Relaxed structures from a DFT study of gaseous As(OEt); name: ethoxoarsenic

They can include metastable forms and fragments. An ion may have rearranged or come apart. Learned potentials proposed many of the starting structures.

The neutral form of As(OEt) (1 As, 2 C, 5 H and 1 O atoms, triplet), relaxed in ωB97X-D3(BJ):
9
pbc="F F F"
As 2.885 0.441 -0.692
C -0.957 -0.491 0.301
C 0.168 0.429 -0.124
O 1.371 -0.339 -0.216
H -0.736 -0.94 1.272
H -1.893 0.07 0.38
H -1.091 -1.292 -0.429
H -0.052 0.886 -1.096
H 0.304 1.237 0.605

The cation of As(OEt) (1 As, 2 C, 5 H and 1 O atoms, charge +1, doublet), relaxed in ωB97X-D3(BJ):
9
pbc="F F F"
As 2.247 -1.176 -0.251
C -0.763 -0.407 0.321
C 0.084 0.708 -0.229
O 1.487 0.284 -0.476
H -0.393 -0.758 1.288
H -1.775 -0.027 0.475
H -0.83 -1.247 -0.377
H -0.247 1.069 -1.203
H 0.19 1.553 0.452

The anion of As(OEt) (1 As, 2 C, 5 H and 1 O atoms, charge -1, doublet), relaxed in ωB97X-D3(BJ):
9
pbc="F F F"
As 2.066 0.164 -1.732
C -0.495 -0.721 0.46
C -0.089 0.669 -0.023
O 1.3 0.792 -0.153
H -1.583 -0.796 0.587
H -0.171 -1.461 -0.278
H -0.011 -0.947 1.415
H -0.588 0.876 -0.982
H -0.43 1.424 0.706
